Relaxed structures from a DFT study of these cases:
- S in place of one Ta atom 0.8 Å below the Si-terminated TaSi2(10-12) surface
- S in place of one Ta atom 1.2 Å below the Si-terminated TaSi2(10-12) surface
- S in place of one Ta atom 3.3 Å below the Si-terminated TaSi2(10-12) surface
- S in place of one Ta atom 4.2 Å below the Si-terminated TaSi2(10-12) surface

They can include metastable forms, forms that only their symmetry keeps from distorting, and reference structures, such as a clean host or a free molecule. Many lattices were held, and may come from another functional. Learned potentials proposed many of the starting structures, and made any amorphous part.

A slab (1 S, 52 Si and 23 Ta atoms), relaxed in rev-vdW-DF2 with the first 24 atoms held:
76
Lattice="9.6002 0 0 0 10.607 0 0 0 23.9" pbc="T T F"
Si 1.147 6.573 5.538
Si 5.947 6.573 5.538
Si 3.547 10.157 5.5
Si 8.347 10.157 5.5
Si 2.4 2.47 5.988
Si 7.2 2.47 5.988
Si 3.654 5.536 6.361
Si 8.454 5.536 6.361
Ta 1.2 9.047 6.38
Ta 6 9.047 6.38
Ta 0 1.433 6.81
Ta 4.8 1.433 6.81
Ta 1.2 4.425 7.24
Ta 6 4.425 7.24
Si 3.654 7.937 7.259
Si 8.454 7.937 7.259
Si 2.4 0.395 7.632
Si 7.2 0.395 7.632
Si 3.547 3.315 8.12
Si 8.347 3.315 8.12
Si 1.147 6.899 8.082
Si 5.947 6.899 8.082
Si 0 9.819 8.569
Si 4.8 9.819 8.569
Si 1.254 2.264 8.933
Si 6.057 2.265 8.92
Ta 3.593 5.791 8.972
Ta 8.394 5.789 8.994
Ta 2.397 8.769 9.416
Ta 7.19 8.777 9.413
Ta 3.602 1.162 9.824
Ta 8.394 1.153 9.821
Si 1.246 4.672 9.816
Si 6.058 4.668 9.832
Si 4.805 7.75 10.228
Si 9.598 7.756 10.247
Si 1.142 0.063 10.706
Si 5.938 0.054 10.707
Si 3.546 3.648 10.655
Si 8.322 3.644 10.694
Si 2.38 6.605 11.131
Si 7.177 6.575 11.171
Ta 6 2.541 11.528
Ta 1.183 2.558 11.556
Si 3.656 9.645 11.555
Si 8.435 9.627 11.573
Ta 0.003 5.542 11.935
Ta 4.798 5.538 11.951
Si 3.643 1.439 12.433
Si 8.463 1.436 12.421
Ta 6.004 8.511 12.448
Ta 1.183 8.573 12.449
Si 2.416 4.49 12.751
Si 7.241 4.459 12.96
Si 5.928 0.393 13.276
Si 1.145 0.453 13.262
Si 3.519 7.431 13.299
Si 8.323 7.33 13.407
Si 4.785 3.256 13.754
Si 9.52 3.457 13.765
Si 1.355 6.404 14.041
Ta 3.545 9.908 14.13
Ta 8.363 9.877 14.13
Si 5.99 6.385 14.162
Ta 7.185 2.249 14.485
Ta 2.347 2.356 14.517
Ta 3.652 5.256 14.876
Si 5.994 9.17 15.14
Si 1.161 9.322 15.175
Si 4.871 1.218 15.371
Si 0.052 1.262 15.352
Si 6.046 4.279 15.587
Si 9.457 7.333 15.584
Si 1.306 4.489 15.698
Si 4.143 7.698 15.658
S 9.386 5.495 16.92

A slab (1 S, 52 Si and 23 Ta atoms), relaxed in rev-vdW-DF2 with the first 24 atoms held:
76
Lattice="9.6002 0 0 0 10.607 0 0 0 23.9" pbc="T T F"
Si 1.147 6.573 5.538
Si 5.947 6.573 5.538
Si 3.547 10.157 5.5
Si 8.347 10.157 5.5
Si 2.4 2.47 5.988
Si 7.2 2.47 5.988
Si 3.654 5.536 6.361
Si 8.454 5.536 6.361
Ta 1.2 9.047 6.38
Ta 6 9.047 6.38
Ta 0 1.433 6.81
Ta 4.8 1.433 6.81
Ta 1.2 4.425 7.24
Ta 6 4.425 7.24
Si 3.654 7.937 7.259
Si 8.454 7.937 7.259
Si 2.4 0.395 7.632
Si 7.2 0.395 7.632
Si 3.547 3.315 8.12
Si 8.347 3.315 8.12
Si 1.147 6.899 8.082
Si 5.947 6.899 8.082
Si 0 9.819 8.569
Si 4.8 9.819 8.569
Si 1.26 2.266 8.919
Si 6.051 2.263 8.93
Ta 3.59 5.793 8.974
Ta 8.389 5.789 8.994
Ta 2.397 8.762 9.416
Ta 7.187 8.773 9.408
Ta 3.599 1.165 9.832
Ta 8.397 1.152 9.817
Si 1.256 4.672 9.814
Si 6.034 4.668 9.838
Si 0.005 7.758 10.247
Si 4.797 7.752 10.231
Si 1.151 0.047 10.694
Si 5.933 0.053 10.711
Si 8.338 3.636 10.665
Si 3.567 3.662 10.672
Si 2.388 6.6 11.152
Si 7.16 6.562 11.153
Ta 1.204 2.546 11.533
Si 8.435 9.628 11.548
Ta 6 2.544 11.551
Si 3.648 9.652 11.559
Ta 0.001 5.543 11.928
Ta 4.815 5.544 12.029
Si 8.47 1.433 12.408
Si 3.668 1.469 12.445
Ta 5.997 8.486 12.446
Ta 1.167 8.557 12.487
Si 2.407 4.485 12.746
Si 7.248 4.487 12.876
Si 1.124 0.468 13.21
Si 5.927 0.365 13.286
Si 3.492 7.436 13.312
Si 8.315 7.39 13.266
Si 9.532 3.42 13.687
Si 4.801 3.299 13.843
Si 1.33 6.353 14.084
Ta 3.577 9.91 14.141
Ta 8.36 9.916 14.09
Si 5.926 6.413 14.366
Ta 7.182 2.225 14.465
Ta 2.343 2.323 14.501
Ta 3.53 5.275 14.884
Si 6.01 9.03 15.104
Si 9.49 7.758 15.336
Si 1.205 9.707 15.261
Si 4.904 1.233 15.38
Si -0.001 1.351 15.369
Si 7.148 4.6 15.455
Si 1.184 4.361 15.641
Si 4.008 7.699 15.699
S 8.99 5.157 16.659

A slab (1 S, 52 Si and 23 Ta atoms), relaxed in rev-vdW-DF2 with the first 24 atoms held:
76
Lattice="9.6002 0 0 0 10.607 0 0 0 23.9" pbc="T T F"
Si 1.147 6.573 5.538
Si 5.947 6.573 5.538
Si 3.547 10.157 5.5
Si 8.347 10.157 5.5
Si 2.4 2.47 5.988
Si 7.2 2.47 5.988
Si 3.654 5.536 6.361
Si 8.454 5.536 6.361
Ta 1.2 9.047 6.38
Ta 6 9.047 6.38
Ta 0 1.433 6.81
Ta 4.8 1.433 6.81
Ta 1.2 4.425 7.24
Ta 6 4.425 7.24
Si 3.654 7.937 7.259
Si 8.454 7.937 7.259
Si 2.4 0.395 7.632
Si 7.2 0.395 7.632
Si 3.547 3.315 8.12
Si 8.347 3.315 8.12
Si 1.147 6.899 8.082
Si 5.947 6.899 8.082
Si 0 9.819 8.569
Si 4.8 9.819 8.569
Si 1.255 2.266 8.93
Si 6.055 2.262 8.924
Ta 3.589 5.793 8.976
Ta 8.396 5.79 8.989
Ta 2.395 8.763 9.413
Ta 7.189 8.779 9.406
Ta 3.598 1.162 9.82
Ta 8.401 1.156 9.818
Si 1.252 4.671 9.818
Si 6.047 4.662 9.833
Si 4.795 7.752 10.227
Si 0.004 7.763 10.252
Si 1.142 0.045 10.704
Si 5.93 0.06 10.703
Si 8.328 3.649 10.695
Si 3.559 3.653 10.66
Si 7.151 6.571 11.137
Si 2.377 6.604 11.161
Ta 6.012 2.544 11.537
Ta 1.201 2.552 11.551
Si 3.646 9.637 11.552
Si 8.434 9.642 11.552
Ta 0.006 5.55 11.932
Ta 4.802 5.546 11.976
Si 3.677 1.429 12.413
Si 8.474 1.46 12.42
Ta 5.992 8.526 12.422
Ta 1.131 8.523 12.54
Si 2.418 4.494 12.751
Si 7.245 4.476 12.95
Si 1.156 0.453 13.218
Si 5.957 0.395 13.274
Si 3.462 7.408 13.33
Si 8.264 7.375 13.283
Si 4.831 3.238 13.81
Si 9.547 3.495 13.765
Ta 3.583 9.9 14.118
Ta 8.363 9.915 14.093
Si 1.25 6.292 14.188
Si 5.962 6.467 14.166
Ta 2.412 2.337 14.46
Ta 7.236 2.284 14.538
Ta 3.614 5.229 14.914
Si 6.011 9.078 15.116
Si 1.232 9.609 15.249
Si 0.101 1.252 15.333
Si 4.88 1.188 15.362
Si 9.416 7.755 15.396
Si 6.031 4.496 15.572
Si 1.277 4.322 15.685
Si 4.097 7.697 15.685
S 7.628 3.625 16.625

A slab (1 S, 52 Si and 23 Ta atoms), relaxed in rev-vdW-DF2 with the first 24 atoms held:
76
Lattice="9.6002 0 0 0 10.607 0 0 0 23.9" pbc="T T F"
Si 1.147 6.573 5.538
Si 5.947 6.573 5.538
Si 3.547 10.157 5.5
Si 8.347 10.157 5.5
Si 2.4 2.47 5.988
Si 7.2 2.47 5.988
Si 3.654 5.536 6.361
Si 8.454 5.536 6.361
Ta 1.2 9.047 6.38
Ta 6 9.047 6.38
Ta 0 1.433 6.81
Ta 4.8 1.433 6.81
Ta 1.2 4.425 7.24
Ta 6 4.425 7.24
Si 3.654 7.937 7.259
Si 8.454 7.937 7.259
Si 2.4 0.395 7.632
Si 7.2 0.395 7.632
Si 3.547 3.315 8.12
Si 8.347 3.315 8.12
Si 1.147 6.899 8.082
Si 5.947 6.899 8.082
Si 0 9.819 8.569
Si 4.8 9.819 8.569
Si 1.25 2.266 8.934
Si 6.057 2.265 8.922
Ta 3.586 5.788 8.974
Ta 8.393 5.79 8.973
Ta 2.387 8.773 9.408
Ta 7.198 8.763 9.415
Ta 3.599 1.167 9.824
Si 1.245 4.68 9.826
Si 6.049 4.679 9.82
Ta 8.394 1.159 9.856
Si 4.787 7.756 10.206
Si 9.593 7.753 10.225
Si 1.121 0.053 10.699
Si 5.941 0.052 10.68
Si 8.342 3.647 10.709
Si 3.544 3.659 10.684
Si 2.372 6.579 11.148
Si 7.197 6.554 11.164
Ta 5.987 2.532 11.515
Si 3.661 9.648 11.548
Ta 1.188 2.544 11.571
Si 8.459 9.65 11.59
Ta 4.803 5.573 11.94
Ta 0.017 5.553 11.977
Si 3.635 1.45 12.409
Ta 1.193 8.534 12.418
Ta 5.985 8.51 12.385
Si 8.312 1.498 12.547
Si 2.406 4.518 12.788
Si 7.176 4.512 12.817
Si 1.108 0.415 13.235
Si 6.031 0.39 13.182
Si 3.544 7.415 13.25
Si 8.35 7.434 13.302
Si 4.919 3.232 13.826
Si 0.018 3.31 13.781
Ta 3.551 9.877 14.131
Si 6.009 6.402 14.19
Si 1.214 6.355 14.287
Ta 8.317 9.946 14.25
Ta 2.481 2.331 14.504
Ta 3.66 5.226 14.901
Ta 8.416 5.283 14.934
Si 5.908 8.754 14.994
Si 1.193 8.825 15.066
Si 4.952 1.138 15.247
Si 0.925 0.591 15.604
Si 3.678 7.676 15.686
Si 8.662 7.688 15.742
Si 1.174 4.315 15.751
Si 6.043 4.582 15.777
S 7.097 0.927 15.874

A slab (1 S, 52 Si and 23 Ta atoms), relaxed in rev-vdW-DF2 with the first 24 atoms held:
76
Lattice="9.6002 0 0 0 10.607 0 0 0 23.9" pbc="T T F"
Si 1.147 6.573 5.538
Si 5.947 6.573 5.538
Si 3.547 10.157 5.5
Si 8.347 10.157 5.5
Si 2.4 2.47 5.988
Si 7.2 2.47 5.988
Si 3.654 5.536 6.361
Si 8.454 5.536 6.361
Ta 1.2 9.047 6.38
Ta 6 9.047 6.38
Ta 0 1.433 6.81
Ta 4.8 1.433 6.81
Ta 1.2 4.425 7.24
Ta 6 4.425 7.24
Si 3.654 7.937 7.259
Si 8.454 7.937 7.259
Si 2.4 0.395 7.632
Si 7.2 0.395 7.632
Si 3.547 3.315 8.12
Si 8.347 3.315 8.12
Si 1.147 6.899 8.082
Si 5.947 6.899 8.082
Si 0 9.819 8.569
Si 4.8 9.819 8.569
Si 1.253 2.264 8.92
Si 6.052 2.263 8.927
Ta 3.59 5.787 8.978
Ta 8.384 5.796 8.975
Ta 2.387 8.769 9.411
Ta 7.19 8.77 9.408
Ta 3.6 1.166 9.827
Ta 8.401 1.162 9.847
Si 1.249 4.674 9.818
Si 6.045 4.679 9.819
Si 4.799 7.747 10.232
Si 9.583 7.747 10.228
Si 1.114 0.047 10.7
Si 5.935 0.053 10.731
Si 3.537 3.646 10.69
Si 8.35 3.644 10.679
Si 2.382 6.575 11.139
Si 7.172 6.571 11.167
Ta 1.175 2.541 11.531
Ta 5.987 2.556 11.512
Si 3.672 9.647 11.537
Si 8.452 9.664 11.566
Ta 4.812 5.505 12.009
Ta 0.014 5.554 11.963
Si 3.676 1.459 12.43
Ta 1.188 8.514 12.42
Ta 5.978 8.538 12.426
Si 8.29 1.513 12.578
Si 7.244 4.536 12.735
Si 2.394 4.453 12.794
Si 1.167 0.402 13.22
Si 3.517 7.398 13.262
Si 8.316 7.422 13.294
Si 6.085 0.474 13.364
Si 0.029 3.276 13.764
Si 4.981 3.218 13.929
Ta 3.505 9.856 14.082
Ta 8.397 9.892 14.144
Si 6.016 6.441 14.182
Si 1.232 6.369 14.251
Ta 2.451 2.304 14.494
Ta 8.412 5.246 14.928
Ta 3.616 5.264 14.892
Si 1.221 9.03 15.09
Si 5.984 9.054 15.073
Si 4.755 1.068 15.321
Si 0.464 0.885 15.463
S 6.856 3.334 15.533
Si 3.974 7.722 15.642
Si 1.186 4.361 15.734
Si 8.949 7.659 15.673
Si 5.952 5.206 16.27

A slab (1 S, 52 Si and 23 Ta atoms), relaxed in rev-vdW-DF2 with the first 24 atoms held:
76
Lattice="9.6002 0 0 0 10.607 0 0 0 23.9" pbc="T T F"
Si 1.147 6.573 5.538
Si 5.947 6.573 5.538
Si 3.547 10.157 5.5
Si 8.347 10.157 5.5
Si 2.4 2.47 5.988
Si 7.2 2.47 5.988
Si 3.654 5.536 6.361
Si 8.454 5.536 6.361
Ta 1.2 9.047 6.38
Ta 6 9.047 6.38
Ta 0 1.433 6.81
Ta 4.8 1.433 6.81
Ta 1.2 4.425 7.24
Ta 6 4.425 7.24
Si 3.654 7.937 7.259
Si 8.454 7.937 7.259
Si 2.4 0.395 7.632
Si 7.2 0.395 7.632
Si 3.547 3.315 8.12
Si 8.347 3.315 8.12
Si 1.147 6.899 8.082
Si 5.947 6.899 8.082
Si 0 9.819 8.569
Si 4.8 9.819 8.569
Si 1.253 2.264 8.927
Si 6.055 2.261 8.921
Ta 3.591 5.787 8.975
Ta 8.387 5.79 8.976
Ta 2.387 8.773 9.408
Ta 7.19 8.765 9.407
Ta 3.603 1.168 9.828
Ta 8.397 1.161 9.841
Si 1.248 4.677 9.819
Si 6.046 4.678 9.826
Si 4.799 7.747 10.222
Si 9.584 7.745 10.223
Si 5.94 0.049 10.725
Si 1.112 0.055 10.698
Si 8.33 3.639 10.712
Si 3.542 3.655 10.687
Si 2.383 6.577 11.143
Si 7.184 6.563 11.174
Ta 1.166 2.549 11.544
Ta 5.982 2.543 11.502
Si 3.675 9.638 11.546
Si 8.455 9.651 11.561
Ta 0.016 5.552 11.947
Ta 4.816 5.556 11.969
Si 3.642 1.435 12.417
Ta 1.201 8.521 12.398
Ta 5.979 8.535 12.411
Si 8.29 1.492 12.559
Si 2.389 4.491 12.781
Si 7.189 4.495 12.83
Si 1.161 0.383 13.225
Si 3.528 7.403 13.273
Si 8.338 7.404 13.309
Si 6.104 0.466 13.359
Si 4.877 3.204 13.805
Si 9.586 3.272 13.778
Ta 3.53 9.866 14.109
Ta 8.404 9.869 14.141
Si 6.025 6.418 14.234
Si 1.176 6.408 14.268
Ta 2.41 2.296 14.481
Ta 3.617 5.234 14.901
Ta 8.427 5.233 14.99
Si 1.214 8.975 15.056
Si 5.997 8.973 15.051
Si 4.796 1.173 15.278
Si 0.425 0.88 15.458
Si 1.254 4.38 15.694
Si 3.965 7.689 15.672
Si 8.858 7.661 15.729
Si 5.852 4.519 15.812
S 7.525 3.925 16.893

A slab (1 S, 52 Si and 23 Ta atoms), relaxed in rev-vdW-DF2 with the first 24 atoms held:
76
Lattice="9.6002 0 0 0 10.607 0 0 0 23.9" pbc="T T F"
Si 1.147 6.573 5.538
Si 5.947 6.573 5.538
Si 3.547 10.157 5.5
Si 8.347 10.157 5.5
Si 2.4 2.47 5.988
Si 7.2 2.47 5.988
Si 3.654 5.536 6.361
Si 8.454 5.536 6.361
Ta 1.2 9.047 6.38
Ta 6 9.047 6.38
Ta 0 1.433 6.81
Ta 4.8 1.433 6.81
Ta 1.2 4.425 7.24
Ta 6 4.425 7.24
Si 3.654 7.937 7.259
Si 8.454 7.937 7.259
Si 2.4 0.395 7.632
Si 7.2 0.395 7.632
Si 3.547 3.315 8.12
Si 8.347 3.315 8.12
Si 1.147 6.899 8.082
Si 5.947 6.899 8.082
Si 0 9.819 8.569
Si 4.8 9.819 8.569
Si 6.042 2.25 8.945
Si 1.248 2.261 8.934
Ta 3.597 5.79 8.962
Ta 8.379 5.787 8.988
Ta 2.406 8.763 9.432
Ta 7.198 8.78 9.368
Ta 3.599 1.153 9.83
Ta 8.399 1.166 9.824
Si 1.246 4.671 9.816
Si 6.056 4.676 9.833
Si 9.561 7.758 10.206
Si 4.879 7.72 10.354
Si 5.938 0.004 10.742
Si 1.124 0.051 10.729
Si 3.54 3.653 10.687
Si 8.335 3.657 10.674
Si 2.399 6.582 11.138
Si 7.076 6.732 11.163
Ta 1.196 2.55 11.545
Ta 6.001 2.522 11.572
Si 3.71 9.631 11.554
Si 8.403 9.626 11.567
Ta 9.578 5.568 11.942
Ta 4.786 5.531 11.974
Si 3.629 1.449 12.415
Si 8.462 1.425 12.424
Ta 1.17 8.515 12.366
Si 2.358 4.523 12.783
Si 7.181 4.502 12.761
Si 8.31 7.422 13.227
Si 1.159 0.361 13.305
Si 5.96 0.384 13.29
Si 3.464 7.408 13.288
Si 4.793 3.315 13.805
Si 9.582 3.268 13.812
Ta 3.575 9.881 14.096
Ta 8.353 9.86 14.143
Si 5.992 6.345 14.232
Si 1.15 6.446 14.217
Ta 2.39 2.308 14.486
Ta 7.187 2.321 14.483
S 5.987 8.791 14.64
Ta 3.566 5.287 14.923
Ta 8.38 5.272 14.884
Si 1.195 8.914 15.024
Si 0.055 1.228 15.339
Si 4.806 1.219 15.383
Si 1.169 4.369 15.687
Si 5.944 4.361 15.742
Si 8.814 7.665 15.668
Si 3.37 7.783 15.794
Si 4.957 9.555 16.517

A slab (1 S, 52 Si and 23 Ta atoms), relaxed in rev-vdW-DF2 with the first 24 atoms held:
76
Lattice="9.6002 0 0 0 10.607 0 0 0 23.9" pbc="T T F"
Si 1.147 6.573 5.538
Si 5.947 6.573 5.538
Si 3.547 10.157 5.5
Si 8.347 10.157 5.5
Si 2.4 2.47 5.988
Si 7.2 2.47 5.988
Si 3.654 5.536 6.361
Si 8.454 5.536 6.361
Ta 1.2 9.047 6.38
Ta 6 9.047 6.38
Ta 0 1.433 6.81
Ta 4.8 1.433 6.81
Ta 1.2 4.425 7.24
Ta 6 4.425 7.24
Si 3.654 7.937 7.259
Si 8.454 7.937 7.259
Si 2.4 0.395 7.632
Si 7.2 0.395 7.632
Si 3.547 3.315 8.12
Si 8.347 3.315 8.12
Si 1.147 6.899 8.082
Si 5.947 6.899 8.082
Si 0 9.819 8.569
Si 4.8 9.819 8.569
Si 1.254 2.264 8.936
Si 6.053 2.265 8.942
Ta 3.574 5.781 8.972
Ta 8.383 5.785 8.985
Ta 2.391 8.76 9.41
Ta 7.192 8.767 9.385
Ta 3.613 1.161 9.841
Ta 8.398 1.174 9.825
Si 1.228 4.666 9.832
Si 6.047 4.675 9.848
Si 4.846 7.73 10.155
Si 9.567 7.764 10.219
Si 1.065 0.045 10.726
Si 5.994 0.067 10.719
Si 3.55 3.678 10.709
Si 8.335 3.658 10.695
Si 2.342 6.562 11.141
Si 7.132 6.674 11.129
Si 3.432 9.736 11.532
Ta 1.209 2.54 11.555
Ta 6.005 2.546 11.573
Si 8.381 9.624 11.577
Ta 4.768 5.638 12.007
Ta 9.567 5.569 11.975
Si 8.463 1.433 12.431
Si 3.676 1.455 12.446
Ta 1.142 8.512 12.431
S 5.072 8.225 12.506
Si 2.349 4.504 12.808
Si 7.167 4.527 12.793
Si 1.166 0.36 13.333
Si 8.283 7.425 13.31
Si 6.024 0.288 13.368
Si 3.158 7.269 13.464
Si 4.795 3.273 13.83
Si 9.585 3.26 13.811
Ta 3.586 9.793 14.112
Ta 8.402 9.873 14.144
Si 5.987 6.278 14.432
Si 1.074 6.382 14.379
Ta 2.393 2.289 14.492
Ta 7.184 2.294 14.495
Si 6.126 8.764 14.794
Ta 8.38 5.228 14.931
Ta 3.579 5.222 14.961
Si 1.187 8.951 15.122
Si 4.83 1.263 15.309
Si 0.075 1.23 15.358
Si 1.153 4.292 15.733
Si 4.019 7.693 15.714
Si 8.807 7.661 15.741
Si 5.949 4.249 15.792

A slab (1 S, 52 Si and 23 Ta atoms), relaxed in rev-vdW-DF2 with the first 24 atoms held:
76
Lattice="9.6002 0 0 0 10.607 0 0 0 23.9" pbc="T T F"
Si 1.147 6.573 5.538
Si 5.947 6.573 5.538
Si 3.547 10.157 5.5
Si 8.347 10.157 5.5
Si 2.4 2.47 5.988
Si 7.2 2.47 5.988
Si 3.654 5.536 6.361
Si 8.454 5.536 6.361
Ta 1.2 9.047 6.38
Ta 6 9.047 6.38
Ta 0 1.433 6.81
Ta 4.8 1.433 6.81
Ta 1.2 4.425 7.24
Ta 6 4.425 7.24
Si 3.654 7.937 7.259
Si 8.454 7.937 7.259
Si 2.4 0.395 7.632
Si 7.2 0.395 7.632
Si 3.547 3.315 8.12
Si 8.347 3.315 8.12
Si 1.147 6.899 8.082
Si 5.947 6.899 8.082
Si 0 9.819 8.569
Si 4.8 9.819 8.569
Si 1.25 2.267 8.933
Si 6.051 2.261 8.942
Ta 3.589 5.796 8.967
Ta 8.378 5.783 8.966
Ta 2.405 8.764 9.437
Ta 7.202 8.765 9.39
Ta 3.603 1.159 9.838
Ta 8.41 1.174 9.821
Si 1.228 4.674 9.814
Si 6.046 4.683 9.82
Si 9.574 7.748 10.207
Si 4.87 7.722 10.377
Si 5.944 0.019 10.691
Si 1.133 0.055 10.731
Si 3.521 3.655 10.675
Si 8.322 3.661 10.67
Si 2.353 6.572 11.131
Si 7.088 6.681 11.113
Ta 1.179 2.548 11.548
Si 8.443 9.664 11.533
Ta 5.989 2.548 11.572
Si 3.687 9.644 11.598
Ta 4.751 5.506 11.947
Ta 9.554 5.565 11.942
Si 8.444 1.429 12.43
Si 3.616 1.461 12.43
Ta 1.153 8.518 12.404
Si 2.339 4.539 12.79
Si 7.177 4.539 12.785
Si 5.878 0.371 13.128
Si 3.489 7.469 13.203
Si 1.126 0.36 13.346
Si 8.488 7.347 13.401
S 6.433 8.245 13.445
Si 4.772 3.335 13.745
Si 9.56 3.27 13.803
Ta 8.31 9.874 14.163
Ta 3.51 9.963 14.193
Si 6.004 6.203 14.32
Si 1.209 6.443 14.269
Ta 2.361 2.329 14.491
Ta 7.147 2.285 14.496
Ta 8.407 5.226 14.949
Ta 3.613 5.318 14.91
Si 1.213 8.965 15.105
Si 0.057 1.273 15.373
Si 5.978 10.316 15.412
Si 4.664 1.667 15.574
Si 3.784 7.781 15.588
Si 1.181 4.391 15.704
Si 5.92 4.208 15.817
Si 8.924 7.645 15.793

A slab (1 S, 52 Si and 23 Ta atoms), relaxed in rev-vdW-DF2 with the first 24 atoms held:
76
Lattice="9.6002 0 0 0 10.607 0 0 0 23.9" pbc="T T F"
Si 1.147 6.573 5.538
Si 5.947 6.573 5.538
Si 3.547 10.157 5.5
Si 8.347 10.157 5.5
Si 2.4 2.47 5.988
Si 7.2 2.47 5.988
Si 3.654 5.536 6.361
Si 8.454 5.536 6.361
Ta 1.2 9.047 6.38
Ta 6 9.047 6.38
Ta 0 1.433 6.81
Ta 4.8 1.433 6.81
Ta 1.2 4.425 7.24
Ta 6 4.425 7.24
Si 3.654 7.937 7.259
Si 8.454 7.937 7.259
Si 2.4 0.395 7.632
Si 7.2 0.395 7.632
Si 3.547 3.315 8.12
Si 8.347 3.315 8.12
Si 1.147 6.899 8.082
Si 5.947 6.899 8.082
Si 0 9.819 8.569
Si 4.8 9.819 8.569
Si 1.243 2.26 8.94
Ta 3.584 5.791 8.967
Ta 8.392 5.782 8.971
Si 6 2.219 9.091
Ta 2.385 8.761 9.406
Ta 7.181 8.78 9.404
Ta 8.415 1.14 9.829
Ta 3.578 1.151 9.835
Si 6.063 4.639 9.822
Si 1.243 4.652 9.826
Si 4.798 7.749 10.2
Si 9.586 7.754 10.207
Si 3.5 3.671 10.632
Si 1.136 0.046 10.731
Si 5.975 0.183 10.72
Si 8.308 3.635 10.652
Si 2.376 6.562 11.146
Si 7.181 6.59 11.113
Si 3.651 9.614 11.538
Ta 1.198 2.543 11.574
Si 8.435 9.631 11.553
Ta 0.009 5.54 11.966
Ta 4.809 5.566 11.975
Si 3.56 1.364 12.423
Ta 1.169 8.492 12.41
Ta 5.974 8.521 12.391
Si 8.49 1.387 12.454
S 5.776 3.014 12.462
Si 2.416 4.491 12.831
Si 7.251 4.693 12.809
Si 3.512 7.399 13.273
Si 8.322 7.404 13.276
Si 1.14 0.33 13.35
Si 6.006 0.259 13.465
Si 9.571 3.279 13.807
Ta 8.388 9.84 14.147
Ta 3.557 9.857 14.112
Si 1.179 6.429 14.304
Si 5.953 6.41 14.282
Si 4.728 3.216 14.407
Ta 2.362 2.276 14.507
Ta 7.178 2.282 14.547
Ta 3.57 5.318 14.99
Ta 8.397 5.252 14.968
Si 6.042 8.83 15.043
Si 1.205 8.88 15.057
Si 0.027 1.277 15.358
Si 4.891 1.101 15.483
Si 1.168 4.343 15.715
Si 3.869 7.748 15.693
Si 8.729 7.673 15.685
Si 6.049 4.522 15.887

A slab (1 S, 52 Si and 23 Ta atoms), relaxed in rev-vdW-DF2 with the first 24 atoms held:
76
Lattice="9.6002 0 0 0 10.607 0 0 0 23.9" pbc="T T F"
Si 1.147 6.573 5.538
Si 5.947 6.573 5.538
Si 3.547 10.157 5.5
Si 8.347 10.157 5.5
Si 2.4 2.47 5.988
Si 7.2 2.47 5.988
Si 3.654 5.536 6.361
Si 8.454 5.536 6.361
Ta 1.2 9.047 6.38
Ta 6 9.047 6.38
Ta 0 1.433 6.81
Ta 4.8 1.433 6.81
Ta 1.2 4.425 7.24
Ta 6 4.425 7.24
Si 3.654 7.937 7.259
Si 8.454 7.937 7.259
Si 2.4 0.395 7.632
Si 7.2 0.395 7.632
Si 3.547 3.315 8.12
Si 8.347 3.315 8.12
Si 1.147 6.899 8.082
Si 5.947 6.899 8.082
Si 0 9.819 8.569
Si 4.8 9.819 8.569
Si 1.249 2.279 8.933
Ta 3.593 5.796 8.971
Ta 8.384 5.779 8.982
Si 6.005 2.206 9.067
Ta 2.397 8.774 9.417
Ta 7.189 8.783 9.406
Ta 3.561 1.147 9.796
Ta 8.448 1.147 9.79
Si 1.25 4.664 9.835
Si 6.05 4.622 9.873
Si 4.799 7.764 10.214
Si 9.585 7.762 10.212
Si 5.968 0.155 10.646
Si 1.149 0.053 10.727
Si 8.282 3.629 10.695
Si 3.593 3.663 10.685
Si 2.367 6.583 11.142
Si 7.172 6.594 11.144
Ta 1.238 2.557 11.554
Si 3.685 9.653 11.563
Si 8.427 9.652 11.551
Ta 4.785 5.629 11.984
Ta 9.587 5.57 11.97
S 5.892 1.9 12.229
Si 3.606 1.385 12.437
Si 8.6 1.405 12.422
Ta 1.167 8.521 12.413
Ta 5.971 8.532 12.429
Si 7.124 4.504 12.756
Si 2.385 4.556 12.783
Si 3.51 7.437 13.307
Si 8.324 7.424 13.276
Si 1.185 0.352 13.378
Si 5.967 0.122 13.838
Si 9.581 3.34 13.764
Si 4.793 3.462 13.78
Ta 8.38 9.883 14.138
Ta 3.557 9.878 14.161
Si 1.17 6.442 14.291
Si 5.979 6.411 14.288
Ta 7.15 2.342 14.387
Ta 2.395 2.362 14.473
Ta 8.383 5.282 14.919
Ta 3.558 5.309 14.968
Si 1.182 8.905 15.064
Si 6.053 8.694 15.187
Si 0.026 1.329 15.315
Si 4.727 1.475 15.384
Si 1.142 4.369 15.717
Si 5.97 4.382 15.749
Si 3.828 7.704 15.736
Si 8.646 7.7 15.693
